Relaxed point defects in LaAsTe (Pnma)

Each is one defect in a periodic cell, named by the atoms that it adds and removes. Nearby atoms may have rearranged, and its site needn't be the most stable one. Unless it was free, the lattice is the bulk crystal's, which may come from another functional.

One La vacancy (As16La15Te16, charge -3), loosely relaxed in r2SCAN+rVV10:
47
Lattice="-7.9009 -8.3577 0 7.9009 -8.3577 0 -7.9009 0 10.343" pbc="T T T"
As -3.2 -11.486 0.4
As -3.241 -7.32 0.418
As 4.677 -7.324 0.399
As -3.219 -3.161 0.394
Te -0.763 -13.623 1.559
La 1.779 -11.659 1.598
La -6.113 -11.363 1.6
Te -0.678 -9.438 1.561
La 1.791 -7.325 1.598
Te -0.673 -5.215 1.563
Te -0.766 -1.034 1.566
La -2.138 -15.667 3.535
La -2.217 -7.311 3.522
Te -4.698 -13.573 3.6
La -2.194 -11.494 3.563
Te -4.667 -9.365 3.606
Te 3.208 -9.422 3.596
Te -4.674 -5.266 3.615
La -2.193 -3.145 3.559
As -7.199 -7.287 4.731
As 0.698 -7.304 4.749
As -7.186 -11.451 4.768
As 0.712 -11.5 4.77
As -8.586 -9.401 5.586
As -0.689 -9.424 5.556
As -8.59 -5.242 5.596
As -0.688 -5.234 5.554
Te -3.25 -11.502 6.741
Te -11.141 -7.312 6.699
Te -3.225 -7.314 6.736
Te -3.232 -3.136 6.734
La -5.736 -13.604 6.81
La -5.71 -9.403 6.758
La -5.713 -5.226 6.767
La -5.728 -1.029 6.808
La -9.696 -9.372 8.741
La -1.763 -9.392 8.743
La -9.689 -5.231 8.747
La -1.752 -5.217 8.741
Te -7.201 -15.674 8.791
Te -7.187 -11.473 8.774
Te -7.164 -7.311 8.778
Te -7.2 -3.135 8.77
As -4.63 -5.19 9.95
As -12.513 -9.37 9.969
As -4.646 -9.43 9.954
As -12.523 -5.249 9.961

One La vacancy (As16La15Te16, charge -2, atomic moments summing to 0.6 μB), loosely relaxed in r2SCAN+rVV10:
47
Lattice="-7.9009 -8.3577 0 7.9009 -8.3577 0 -7.9009 0 10.343" pbc="T T T"
As -3.189 -11.497 0.386
As -3.233 -7.317 0.411
As 4.671 -7.316 0.393
As -3.203 -3.125 0.38
Te -0.807 -13.616 1.546
Te -0.804 -1.057 1.538
La 1.774 -11.656 1.597
La -6.114 -11.368 1.603
Te -0.692 -9.435 1.562
La 1.785 -7.336 1.598
Te -0.691 -5.217 1.567
La -2.159 -15.678 3.541
La -2.22 -7.322 3.53
Te -4.709 -13.57 3.598
La -2.206 -11.466 3.576
Te -4.686 -9.358 3.603
Te 3.191 -9.429 3.599
Te -4.69 -5.278 3.61
La -2.21 -3.149 3.577
As -7.203 -7.298 4.739
As -7.196 -11.458 4.771
As 0.716 -11.502 4.774
As 0.7 -7.3 4.759
As -8.597 -9.403 5.589
As -0.683 -9.423 5.56
As -8.592 -5.239 5.577
As -0.696 -5.231 5.554
Te -3.235 -11.501 6.748
Te -11.129 -7.313 6.694
Te -3.21 -7.316 6.725
Te -3.22 -3.132 6.747
La -5.726 -13.604 6.796
La -5.706 -9.41 6.751
La -5.702 -5.232 6.758
La -5.719 -1.027 6.801
La -9.684 -9.359 8.746
La -1.756 -9.376 8.727
La -9.684 -5.239 8.742
La -1.746 -5.221 8.734
Te -7.147 -15.666 8.806
Te -7.169 -11.485 8.782
Te -7.141 -7.306 8.781
Te -7.181 -3.123 8.769
As -4.647 -9.423 9.945
As -12.512 -9.363 9.998
As -12.517 -5.26 9.99
As -4.634 -5.196 9.953

One As vacancy (As15La16Te16, charge -1), relaxed in r2SCAN+rVV10:
47
Lattice="-7.9009 -8.3577 0 7.9009 -8.3577 0 -7.9009 0 10.343" pbc="T T T"
As -3.246 -11.514 0.408
As -3.204 -7.327 0.358
As 4.666 -7.321 0.436
As -3.236 -3.13 0.409
Te -0.729 -9.418 1.539
La -6.064 -7.32 1.514
Te -0.735 -5.235 1.536
Te -0.701 -13.625 1.59
La -6.122 -11.52 1.634
La 1.775 -11.502 1.634
La 1.775 -7.323 1.601
Te -0.698 -1.027 1.595
Te -4.616 -13.626 3.609
La -2.197 -11.479 3.61
Te -4.715 -9.354 3.603
Te 3.282 -9.367 3.603
La -2.191 -7.312 3.559
Te -4.717 -5.278 3.612
La -2.195 -3.15 3.609
La -2.05 -15.678 3.708
As -7.236 -11.544 4.777
As 0.659 -11.441 4.78
As 0.694 -7.308 4.764
As -8.513 -9.559 5.522
As -8.502 -5.076 5.52
As -0.695 -9.351 5.577
As -0.688 -5.276 5.577
Te -3.327 -11.451 6.742
Te -11.142 -7.315 6.736
Te -3.325 -7.315 6.729
La -5.716 -13.59 6.769
La -5.786 -9.451 6.75
La -5.786 -5.183 6.757
Te -3.34 -3.18 6.752
La -5.725 -1.043 6.772
La -9.665 -9.437 8.643
La -9.666 -5.175 8.644
La -1.797 -9.381 8.728
Te -7.206 -7.308 8.719
La -1.793 -5.225 8.723
Te -7.189 -15.66 8.773
Te -7.178 -11.517 8.814
Te -7.19 -3.092 8.813
As -4.615 -13.56 9.926
As -12.529 -9.415 9.926
As -4.649 -9.389 9.957
As -4.646 -5.223 9.952

One Te vacancy (As16La16Te15, charge +2), loosely relaxed in r2SCAN+rVV10:
47
Lattice="-7.9009 -8.3577 0 7.9009 -8.3577 0 -7.9009 0 10.343" pbc="T T T"
As -3.304 -11.547 0.37
As 4.601 -11.439 0.363
As -3.284 -7.32 0.387
As 4.695 -7.313 0.424
Te -0.728 -9.366 1.481
Te -0.727 -5.289 1.467
Te -0.728 -13.591 1.572
La 1.746 -11.495 1.609
La -6.144 -7.32 1.637
La 1.746 -3.164 1.594
Te -0.728 -1.054 1.569
La 1.829 -7.327 1.698
La -2.175 -11.479 3.543
La -2.168 -3.145 3.539
La -2.173 -15.666 3.586
Te -4.671 -13.561 3.632
Te -4.676 -9.417 3.591
Te 3.247 -9.424 3.632
La -2.195 -7.311 3.558
Te -4.661 -5.21 3.595
As -7.193 -11.486 4.774
As 0.704 -11.475 4.784
As -7.19 -7.305 4.85
As 0.71 -7.298 4.775
As -8.586 -9.406 5.618
As -0.696 -9.401 5.566
As -8.598 -5.244 5.622
As -0.693 -5.243 5.561
Te -3.207 -11.48 6.712
La -5.659 -9.452 6.725
Te -11.109 -7.309 6.746
Te -3.246 -7.306 6.734
La -5.655 -5.176 6.738
Te -3.212 -3.137 6.714
La -5.725 -13.579 6.783
La -5.729 -1.043 6.784
La -9.762 -9.436 8.728
La -1.748 -9.364 8.733
La -9.762 -5.163 8.731
La -1.743 -5.226 8.733
Te -7.152 -15.658 8.796
Te -7.188 -11.424 8.77
Te -7.201 -3.173 8.764
As -4.698 -13.553 9.932
As -12.598 -9.399 9.934
As -4.661 -9.3 9.916
As -4.647 -5.294 9.913

One interstitial La atom (As16La17Te16, charge +3), loosely relaxed in r2SCAN+rVV10:
49
Lattice="-7.9009 -8.3577 0 7.9009 -8.3577 0 -7.9009 0 10.343" pbc="T T T"
As -3.4 -11.925 0.235
As -3.309 -6.922 0.248
As 4.664 -7.426 0.396
As -3.209 -3.076 0.401
La -3.407 -9.439 1.38
Te -0.781 -13.569 1.571
La -6.275 -7.218 1.605
Te -0.808 -5.298 1.559
La 1.614 -3.283 1.598
Te -0.739 -1.067 1.56
La 1.82 -11.538 1.654
Te -0.522 -9.433 1.673
La 1.811 -7.337 1.652
La -2.19 -15.692 3.581
Te -4.687 -13.586 3.63
Te 3.289 -9.42 3.566
Te -4.682 -5.254 3.637
La -2.19 -3.141 3.583
La -2.145 -11.62 3.736
La -2.149 -7.226 3.744
Te -4.945 -9.406 3.868
As -7.218 -11.507 4.812
As 0.693 -11.515 4.781
As -7.204 -7.322 4.812
As 0.697 -7.298 4.783
As -8.616 -9.435 5.586
As -0.717 -9.432 5.595
As -0.69 -5.261 5.615
As -8.58 -5.242 5.606
La -5.698 -1.065 6.588
Te -3.268 -11.449 6.743
Te -11.123 -7.294 6.728
Te -3.216 -3.189 6.739
La -5.697 -13.561 6.783
Te -3.264 -7.382 6.755
La -5.695 -5.271 6.773
La -5.796 -9.417 6.957
La -9.683 -9.399 8.61
La -1.763 -9.405 8.721
La -1.759 -5.316 8.711
La -9.651 -5.123 8.668
Te -7.099 -15.725 8.75
Te -7.259 -11.526 8.841
Te -7.268 -7.294 8.833
Te -7.096 -3.096 8.762
As -13.107 -9.385 9.581
As -4.694 -13.383 9.903
As -4.729 -5.488 9.878
As -4.628 -9.427 9.982

One interstitial La atom (As16La17Te16, charge +2, atomic moments summing to 0.6 μB), loosely relaxed in r2SCAN+rVV10:
49
Lattice="-7.9009 -8.3577 0 7.9009 -8.3577 0 -7.9009 0 10.343" pbc="T T T"
As -3.37 -12.001 0.317
As -3.308 -6.859 0.327
As 4.691 -11.42 0.404
As 4.67 -7.436 0.399
La -3.39 -9.444 1.296
Te -0.731 -13.585 1.589
La -6.245 -7.248 1.572
Te -0.746 -5.272 1.578
La 1.644 -3.259 1.58
Te -0.731 -1.067 1.561
La 1.824 -11.533 1.661
Te -0.51 -9.432 1.68
La 1.815 -7.338 1.655
La -2.193 -15.694 3.579
Te -4.699 -13.589 3.647
Te 3.286 -9.42 3.586
Te -4.688 -5.253 3.647
La -2.189 -3.144 3.582
La -2.152 -11.619 3.717
La -2.151 -7.221 3.713
Te -4.902 -9.403 3.828
As -7.215 -11.5 4.806
As 0.675 -11.521 4.789
As -7.213 -7.324 4.8
As 0.689 -7.288 4.784
As -8.616 -9.432 5.582
As -0.738 -9.429 5.583
As -8.601 -5.254 5.607
As -0.695 -5.251 5.61
La -5.737 -1.06 6.622
Te -3.276 -11.461 6.74
Te -3.269 -7.371 6.742
Te -11.141 -7.293 6.724
Te -3.239 -3.194 6.734
La -5.722 -13.565 6.801
La -5.719 -5.275 6.787
La -5.79 -9.411 6.936
La -9.719 -9.401 8.606
Te -7.159 -15.69 8.736
La -1.758 -9.405 8.712
La -1.765 -5.308 8.713
La -9.664 -5.139 8.689
Te -7.272 -11.507 8.838
Te -7.281 -7.311 8.833
Te -7.142 -3.127 8.752
As -12.996 -9.389 9.54
As -4.691 -13.374 9.92
As -4.715 -5.501 9.891
As -4.627 -9.427 9.979

One interstitial As atom (As17La16Te16, charge +1), relaxed in r2SCAN+rVV10:
49
Lattice="-7.9009 -8.3577 0 7.9009 -8.3577 0 -7.9009 0 10.343" pbc="T T T"
As 4.585 -7.795 0.234
As -3.256 -7.281 0.343
As -3.253 -3.289 0.342
As -3.204 -11.051 0.465
As 3.826 -4.924 0.599
Te -0.661 -9.382 1.494
Te -0.671 -5.241 1.497
Te -0.788 -1.049 1.519
Te -0.711 -13.628 1.553
La 1.744 -11.558 1.586
La -6.157 -7.315 1.591
La 1.788 -7.342 1.599
La -6.203 -11.419 1.655
La -2.249 -15.676 3.53
La -2.217 -11.473 3.51
La -2.141 -7.326 3.467
Te -4.617 -5.258 3.521
La -2.193 -3.168 3.536
Te -4.682 -9.363 3.6
Te 3.217 -9.444 3.569
Te -4.801 -13.584 3.739
As 0.633 -11.524 4.691
As -7.276 -7.358 4.698
As -7.23 -11.492 4.768
As 0.702 -7.309 4.751
As -8.629 -9.429 5.536
As -0.725 -9.439 5.496
As -8.675 -5.267 5.496
As -0.725 -5.266 5.542
La -5.758 -5.293 6.526
Te -3.26 -11.562 6.645
Te -3.101 -7.405 6.602
La -5.711 -9.47 6.706
Te -11.172 -7.338 6.667
Te -3.261 -3.223 6.736
La -5.741 -1.102 6.718
La -5.768 -13.618 6.814
La -1.703 -9.563 8.62
La -9.723 -9.403 8.64
Te -7.248 -11.505 8.745
Te -7.271 -7.366 8.672
La -9.68 -5.236 8.66
Te -7.077 -3.257 8.745
Te -7.222 -15.739 8.751
La -9.615 -13.599 8.754
As -4.686 -6.305 9.154
As -4.667 -9.732 9.815
As -4.662 -13.628 9.898
As -12.608 -9.245 9.912

One interstitial As atom (As17La16Te16, charge +3), loosely relaxed in r2SCAN+rVV10:
49
Lattice="-7.9009 -8.3577 0 7.9009 -8.3577 0 -7.9009 0 10.343" pbc="T T T"
As 4.659 -11.507 0.326
As -3.241 -11.468 0.388
As -3.237 -7.292 0.376
As 4.678 -7.316 0.375
La 1.763 -11.498 1.533
La -6.135 -7.327 1.488
Te -0.681 -5.307 1.468
Te -0.724 -13.58 1.551
Te -0.678 -9.394 1.556
La 1.77 -3.158 1.563
Te -0.723 -1.05 1.569
La 1.837 -7.338 1.669
La -2.209 -3.263 3.362
La -2.192 -15.657 3.512
La -2.19 -11.441 3.517
La -2.182 -7.34 3.513
Te -4.706 -5.246 3.549
Te -4.665 -13.559 3.613
Te -4.706 -9.383 3.557
Te 3.265 -9.45 3.606
As -6.975 -6.93 4.631
As -7.179 -11.713 4.718
As 0.799 -11.308 4.727
As 0.721 -7.338 4.758
As -8.47 -5.041 5.441
As -8.774 -9.926 5.455
As -0.676 -9.375 5.533
As -0.712 -5.335 5.508
As -8.513 -7.598 6.473
Te -3.197 -11.503 6.689
La -5.615 -9.443 6.685
Te -11.3 -7.284 6.747
Te -3.195 -7.27 6.692
Te -3.019 -3.013 6.695
La -5.756 -13.553 6.787
La -5.59 -5.108 6.753
La -5.732 -1.041 6.796
Te -7.185 -15.659 8.748
La -9.614 -13.558 8.747
Te -7.159 -11.415 8.739
La -1.751 -9.385 8.702
La -9.652 -5.193 8.707
Te -6.926 -7.257 8.812
Te -7.155 -3.135 8.762
La -9.638 -9.34 8.855
As -4.619 -13.566 9.881
As -12.527 -9.402 9.915
As -4.635 -9.383 9.904
As -4.621 -5.224 9.918

One interstitial As atom (As17La16Te16, charge -1), loosely relaxed in r2SCAN+rVV10:
49
Lattice="-7.9009 -8.3577 0 7.9009 -8.3577 0 -7.9009 0 10.343" pbc="T T T"
As -3.251 -11.86 0.264
As 4.603 -11.425 0.413
As 4.66 -7.389 0.404
As -3.147 -6.794 0.576
As -4.054 -8.968 0.854
La -6.079 -11.402 1.522
Te -0.791 -13.557 1.594
Te -0.614 -9.382 1.649
Te -0.596 -5.122 1.589
Te -0.709 -0.994 1.575
La 1.743 -11.472 1.681
La 1.776 -7.294 1.651
La -6.194 -7.18 1.77
La -2.131 -3.098 3.539
La -2.209 -15.647 3.604
Te -4.699 -13.537 3.627
La -2.266 -11.418 3.56
Te 3.267 -9.389 3.614
La -2.2 -7.258 3.576
Te -4.666 -5.145 3.71
Te -4.851 -9.372 3.881
As 0.601 -11.51 4.772
As -7.202 -11.424 4.82
As 0.639 -7.307 4.781
As -7.258 -7.274 4.857
As -8.652 -9.406 5.63
As -0.764 -9.404 5.575
As -8.674 -5.212 5.592
As -0.739 -5.209 5.571
Te -3.337 -11.47 6.724
Te -3.283 -7.344 6.725
Te -3.119 -3.202 6.664
La -5.776 -1.126 6.674
La -5.776 -13.595 6.798
Te -11.203 -7.365 6.79
La -5.762 -5.232 6.814
La -5.827 -9.396 6.937
La -1.806 -9.402 8.724
La -1.719 -5.335 8.687
La -9.795 -5.196 8.692
Te -7.445 -3.207 8.67
Te -7.091 -15.765 8.839
Te -7.248 -11.51 8.849
Te -7.294 -7.269 8.829
La -9.746 -9.429 8.908
As -12.572 -10.296 9.351
As -4.637 -5.444 9.882
As -4.747 -13.411 10.004
As -4.689 -9.401 9.99

One interstitial As atom (As17La16Te16, charge -3), loosely relaxed in r2SCAN+rVV10:
49
Lattice="-7.9009 -8.3577 0 7.9009 -8.3577 0 -7.9009 0 10.343" pbc="T T T"
As -3.439 -11.769 0.2
As 4.724 -11.422 0.342
As 4.723 -7.388 0.332
As -3.415 -7.056 0.267
As -2.649 -9.441 1.104
Te -0.643 -13.556 1.549
La -6.077 -11.505 1.534
La -6.1 -7.31 1.531
Te -0.626 -5.229 1.536
Te -0.657 -1.043 1.541
La 1.934 -11.529 1.599
La 1.961 -7.261 1.605
Te -0.096 -9.379 2.099
La -2.198 -7.354 3.438
La -2.113 -15.643 3.542
La -2.188 -11.395 3.475
La -2.12 -3.15 3.52
Te -4.633 -13.527 3.636
Te 3.392 -9.395 3.616
Te -4.648 -5.245 3.632
Te -4.878 -9.379 3.743
As -7.173 -11.451 4.772
As 0.61 -11.533 4.779
As -7.164 -7.372 4.774
As 0.622 -7.225 4.78
As -8.575 -9.432 5.543
As -0.737 -9.38 5.558
As -8.594 -5.255 5.571
As -0.725 -5.214 5.562
Te -3.254 -11.464 6.663
Te -3.243 -7.361 6.65
Te -11.231 -7.284 6.653
Te -3.326 -3.181 6.651
La -5.767 -1.046 6.723
La -5.771 -13.506 6.814
La -5.773 -5.308 6.796
La -5.777 -9.405 6.883
La -9.851 -9.402 8.633
Te -7.202 -15.645 8.738
La -1.735 -9.4 8.679
La -9.715 -5.214 8.701
La -1.8 -5.247 8.687
Te -7.213 -3.163 8.726
Te -7.358 -11.431 8.808
Te -7.366 -7.377 8.815
As -4.608 -5.556 9.82
As -4.589 -13.275 9.867
As -12.583 -9.427 9.948
As -4.523 -9.406 9.938

One interstitial As atom (As17La16Te16, charge +2, atomic moments summing to 0.6 μB), loosely relaxed in r2SCAN+rVV10:
49
Lattice="-7.9009 -8.3577 0 7.9009 -8.3577 0 -7.9009 0 10.343" pbc="T T T"
As -3.227 -11.468 0.372
As -3.21 -7.296 0.372
As 4.657 -7.301 0.387
As -3.232 -3.137 0.358
Te -0.725 -13.558 1.535
Te -0.697 -9.379 1.509
La -6.12 -7.308 1.488
Te -0.686 -5.273 1.49
La 1.781 -3.134 1.541
La 1.776 -11.465 1.575
Te -0.71 -1.024 1.618
La 1.818 -7.335 1.654
La -2.182 -3.226 3.428
La -2.218 -15.617 3.538
La -2.202 -11.4 3.491
La -2.178 -7.338 3.509
Te -4.642 -5.214 3.527
Te -4.666 -13.546 3.599
Te 3.307 -9.418 3.615
Te -4.745 -9.348 3.585
As -7.095 -6.732 4.515
As -7.054 -11.811 4.666
As 0.727 -11.301 4.723
As 0.721 -7.348 4.745
As -0.701 -9.357 5.543
As -0.666 -5.344 5.5
As -8.556 -4.924 5.473
As -8.607 -10.131 5.605
As -8.311 -7.896 6.203
Te -3.179 -11.501 6.699
Te -11.249 -7.272 6.743
Te -3.226 -7.28 6.697
Te -3.231 -3.113 6.732
La -5.727 -13.595 6.811
La -5.572 -9.468 6.754
La -5.666 -5.135 6.766
La -5.723 -1.028 6.79
La -1.749 -9.369 8.733
La -9.645 -5.194 8.71
La -1.757 -5.204 8.72
Te -7.2 -15.653 8.764
Te -7.16 -11.455 8.763
La -9.655 -9.355 8.751
Te -7.009 -7.251 8.831
Te -7.174 -3.106 8.769
As -4.61 -13.55 9.908
As -12.507 -9.389 9.913
As -4.632 -9.387 9.925
As -4.647 -5.219 9.923

One interstitial As atom (As17La16Te16, charge -2, atomic moments summing to 0.6 μB), loosely relaxed in r2SCAN+rVV10:
49
Lattice="-7.9009 -8.3577 0 7.9009 -8.3577 0 -7.9009 0 10.343" pbc="T T T"
As -3.419 -11.706 0.224
As 4.725 -11.432 0.341
As 4.712 -7.376 0.331
As -3.384 -7.103 0.271
As -2.639 -9.435 1.195
Te -0.683 -13.547 1.546
La -6.114 -7.283 1.543
Te -0.672 -5.245 1.539
La 1.797 -3.173 1.547
Te -0.67 -1.044 1.544
La 1.922 -11.559 1.565
La 1.941 -7.246 1.57
Te -0.152 -9.385 2.001
La -2.122 -15.632 3.544
La -2.195 -11.408 3.512
La -2.198 -7.353 3.483
La -2.131 -3.159 3.528
Te -4.639 -13.54 3.629
Te 3.348 -9.395 3.589
Te -4.645 -5.244 3.623
Te -4.898 -9.378 3.718
As -7.176 -11.465 4.767
As 0.643 -11.532 4.772
As -7.157 -7.365 4.768
As 0.652 -7.246 4.774
As -8.578 -9.425 5.535
As -0.733 -9.399 5.563
As -8.593 -5.233 5.57
As -0.708 -5.229 5.567
Te -3.241 -11.461 6.679
Te -3.239 -7.362 6.657
Te -11.197 -7.289 6.666
Te -3.296 -3.17 6.66
La -5.751 -1.05 6.72
La -5.752 -13.507 6.812
La -5.756 -5.302 6.796
La -5.776 -9.409 6.881
Te -7.175 -15.644 8.748
La -9.841 -9.395 8.671
La -1.735 -9.395 8.686
La -9.692 -5.203 8.687
La -1.796 -5.238 8.686
Te -7.176 -3.158 8.748
Te -7.35 -11.426 8.807
Te -7.353 -7.376 8.807
As -4.607 -5.526 9.822
As -4.589 -13.306 9.853
As -12.647 -9.409 9.901
As -4.532 -9.415 9.929

One interstitial Te atom (As16La16Te17, charge +2), loosely relaxed in r2SCAN+rVV10:
49
Lattice="-7.9009 -8.3577 0 7.9009 -8.3577 0 -7.9009 0 10.343" pbc="T T T"
As -3.191 -11.336 0.313
As 4.687 -11.325 0.341
As 4.718 -7.157 0.308
As -3.211 -7.162 0.363
La 1.805 -7.209 1.348
Te -0.851 -9.325 1.41
Te -0.665 -13.465 1.462
La -6.07 -11.382 1.466
La 1.769 -11.378 1.511
Te -0.672 -0.915 1.502
La -6.08 -7.183 1.639
Te -0.679 -5.117 1.56
La -2.162 -15.483 3.43
La -2.232 -11.475 3.434
La -2.206 -2.967 3.436
Te 3.323 -9.255 3.493
Te -4.76 -13.532 3.565
Te -4.607 -9.294 3.572
La -2.217 -7.144 3.552
Te -4.615 -5.069 3.56
As 0.723 -8.295 3.951
As 0.723 -11.637 4.64
Te -7.117 -11.185 4.723
As -7.2 -7.144 4.738
As -0.621 -9.722 5.437
As -8.707 -9.056 5.543
As -8.591 -5.179 5.504
As -0.866 -4.768 5.61
As 0.218 -6.901 5.763
Te -11.091 -7.171 6.638
Te -3.158 -11.297 6.669
Te -3.196 -7.136 6.7
La -5.674 -5.074 6.742
Te -3.248 -2.927 6.656
La -5.648 -9.161 6.792
La -5.703 -0.894 6.77
La -5.585 -13.369 6.861
La -9.615 -13.37 8.692
Te -7.141 -11.267 8.719
La -9.681 -9.229 8.655
La -1.689 -9.205 8.698
Te -7.21 -7.133 8.686
La -9.644 -5.051 8.702
Te -7.159 -2.982 8.713
Te -7.03 -15.493 8.912
As -4.573 -5.086 9.839
As -4.612 -13.409 9.933
As -4.574 -9.261 9.86
As -12.522 -9.219 9.911

One interstitial Te atom (As16La16Te17, charge +4), loosely relaxed in r2SCAN+rVV10:
49
Lattice="-7.9009 -8.3577 0 7.9009 -8.3577 0 -7.9009 0 10.343" pbc="T T T"
As 4.631 -11.421 0.436
As 4.78 -7.534 0.484
As -2.98 -11.744 0.578
As -3.189 -6.921 0.573
Te -0.87 -13.48 1.647
Te -0.834 -9.39 1.648
Te -0.748 -5.199 1.588
Te -0.769 -0.941 1.583
La -6.19 -11.457 1.691
La 1.702 -11.429 1.672
La 1.675 -7.367 1.709
La -6.225 -7.138 1.715
La -2.201 -3.086 3.501
Te -4.753 -13.54 3.65
Te -4.762 -9.32 3.635
La -2.281 -15.629 3.662
Te 3.175 -9.394 3.696
La -2.243 -7.242 3.663
Te -4.721 -5.122 3.686
La -2.265 -11.405 3.75
As -7.216 -11.445 4.787
As 0.654 -11.412 4.823
As 0.677 -7.262 4.82
As -7.304 -7.22 4.815
As -8.667 -9.431 5.605
As -0.719 -9.346 5.629
As -8.67 -5.182 5.621
As -0.697 -5.169 5.575
La -5.81 -5.231 6.696
Te -3.003 -3.004 6.727
La -5.731 -13.543 6.819
Te -3.296 -11.445 6.794
La -5.753 -9.364 6.809
Te -11.151 -7.307 6.804
Te -3.296 -7.224 6.791
La -5.763 -0.981 6.79
La -9.569 -13.611 8.733
La -1.823 -9.346 8.701
La -9.741 -5.183 8.74
Te -7.178 -15.628 8.828
Te -7.183 -11.444 8.839
La -9.529 -9.266 8.841
Te -7.119 -7.202 8.846
Te -7.356 -3.117 8.808
As -4.638 -3.39 8.892
As -4.687 -13.413 10.026
As -4.666 -9.414 10.011
Te -12.465 -9.086 10.108
As -4.507 -5.425 10.318

One interstitial Te atom (As16La16Te17, charge -2), loosely relaxed in r2SCAN+rVV10:
49
Lattice="-7.9009 -8.3577 0 7.9009 -8.3577 0 -7.9009 0 10.343" pbc="T T T"
As -3.295 -11.967 0.249
As 4.551 -11.4 0.387
As 4.669 -7.358 0.388
As -3.254 -6.61 0.578
Te -3.858 -9.161 1.095
Te -0.759 -13.543 1.585
La 1.783 -11.451 1.639
La -6.082 -11.447 1.559
Te -0.528 -9.347 1.638
La 1.833 -7.284 1.627
Te -0.539 -5.155 1.63
Te -0.664 -0.999 1.565
La -6.169 -7.159 1.737
La -2.281 -11.363 3.509
La -2.124 -3.103 3.518
La -2.186 -15.629 3.58
Te -4.662 -13.531 3.635
Te 3.295 -9.376 3.618
La -2.202 -7.221 3.559
Te -4.678 -5.131 3.725
Te -4.964 -9.354 4.017
As 0.576 -11.507 4.749
As -7.199 -11.406 4.844
As 0.637 -7.275 4.76
As -7.261 -7.28 4.859
As -8.657 -9.402 5.631
As -0.764 -9.392 5.553
As -8.682 -5.198 5.576
As -0.723 -5.23 5.574
La -5.779 -1.103 6.646
Te -3.343 -11.456 6.709
Te -3.292 -7.365 6.694
Te -3.177 -3.208 6.654
La -5.776 -13.584 6.799
Te -11.215 -7.358 6.778
La -5.793 -5.27 6.803
La -5.847 -9.376 7.03
Te -7.415 -3.213 8.631
La -1.808 -9.411 8.73
La -1.724 -5.373 8.663
La -9.82 -5.183 8.718
Te -7.089 -15.785 8.827
Te -7.319 -11.52 8.838
Te -7.387 -7.27 8.845
La -9.777 -9.44 8.861
As -12.642 -10.366 9.403
As -4.631 -5.537 9.833
As -4.759 -13.388 9.972
As -4.589 -9.369 10

One interstitial Te atom (As16La16Te17, charge -4), relaxed in r2SCAN+rVV10:
49
Lattice="-7.9009 -8.3577 0 7.9009 -8.3577 0 -7.9009 0 10.343" pbc="T T T"
As 4.68 -7.408 0.402
As -3.237 -3.159 0.416
As -3.145 -7.181 0.489
Te -2.648 -11.546 0.715
La -5.97 -11.54 1.503
Te -0.562 -5.266 1.572
Te -0.584 -1.058 1.568
Te -0.556 -13.695 1.711
La 1.864 -11.539 1.746
Te -0.451 -9.331 1.744
La 1.94 -7.328 1.695
La -6.042 -7.284 1.825
La -2.047 -3.156 3.481
La -2.095 -15.703 3.629
Te -4.537 -9.462 3.64
Te -4.544 -13.538 3.691
Te 3.365 -9.443 3.685
La -2.051 -7.321 3.668
Te -4.474 -5.236 3.7
La -1.952 -11.465 3.864
As -7.129 -11.493 4.797
As 0.753 -11.754 4.894
As -7.168 -7.45 4.859
As 0.747 -7.231 4.854
As -8.586 -9.493 5.613
As -0.541 -9.154 5.644
As -8.452 -5.337 5.633
As -0.635 -5.125 5.607
Te -3.056 -3.173 6.561
Te -11.125 -7.361 6.738
Te -3.323 -7.342 6.745
Te -3.287 -11.522 6.818
La -5.737 -1.059 6.784
La -5.726 -13.608 6.851
La -5.728 -9.445 6.88
La -5.698 -5.264 6.865
Te -7.419 -15.578 8.73
La -1.797 -9.378 8.714
La -9.695 -5.273 8.741
Te -7.41 -3.166 8.748
La -9.694 -9.453 8.818
La -1.84 -5.254 8.78
Te -7.182 -11.533 8.88
Te -7.268 -7.37 8.85
As -12.352 -10.872 9.435
As -12.835 -8.609 9.845
As -4.587 -9.558 10.008
As -4.587 -5.606 9.98
As -12.5 -5.234 10.039

One interstitial Te atom (As16La16Te17, charge +1, atomic moments summing to 0.6 μB), relaxed in r2SCAN+rVV10:
49
Lattice="-7.9009 -8.3577 0 7.9009 -8.3577 0 -7.9009 0 10.343" pbc="T T T"
As -3.198 -11.34 0.305
As 4.711 -11.336 0.327
As 4.71 -7.167 0.301
As -3.202 -7.175 0.37
Te -0.832 -9.341 1.401
La 1.804 -7.239 1.374
Te -0.655 -13.478 1.458
La -6.067 -11.393 1.47
La 1.791 -11.385 1.522
Te -0.669 -5.129 1.546
Te -0.649 -0.92 1.486
La -6.058 -7.191 1.658
La -2.157 -15.504 3.418
La -2.228 -11.483 3.421
Te 3.389 -9.287 3.445
La -2.185 -2.975 3.422
Te -4.765 -13.551 3.573
Te -4.6 -9.299 3.578
La -2.163 -7.184 3.575
Te -4.599 -5.072 3.566
As 0.689 -8.167 4.013
As 0.706 -11.6 4.627
Te -7.115 -11.199 4.733
As -7.196 -7.139 4.739
As -0.669 -9.683 5.387
As -8.692 -9.058 5.538
As -8.601 -5.161 5.492
As -0.916 -4.759 5.628
As 0.196 -6.833 5.867
Te -11.089 -7.172 6.634
Te -3.163 -11.306 6.668
Te -3.249 -7.133 6.713
La -5.698 -5.06 6.738
Te -3.283 -2.914 6.664
La -5.737 -0.882 6.679
La -5.659 -9.163 6.793
La -5.582 -13.365 6.885
La -9.629 -13.379 8.692
Te -7.155 -11.273 8.726
La -9.688 -9.227 8.652
La -1.681 -9.199 8.67
Te -7.202 -7.142 8.696
La -9.637 -5.056 8.693
Te -7.15 -2.965 8.704
Te -7.005 -15.504 8.942
As -4.587 -5.092 9.843
As -4.594 -13.421 9.938
As -4.566 -9.274 9.854
As -12.534 -9.22 9.898
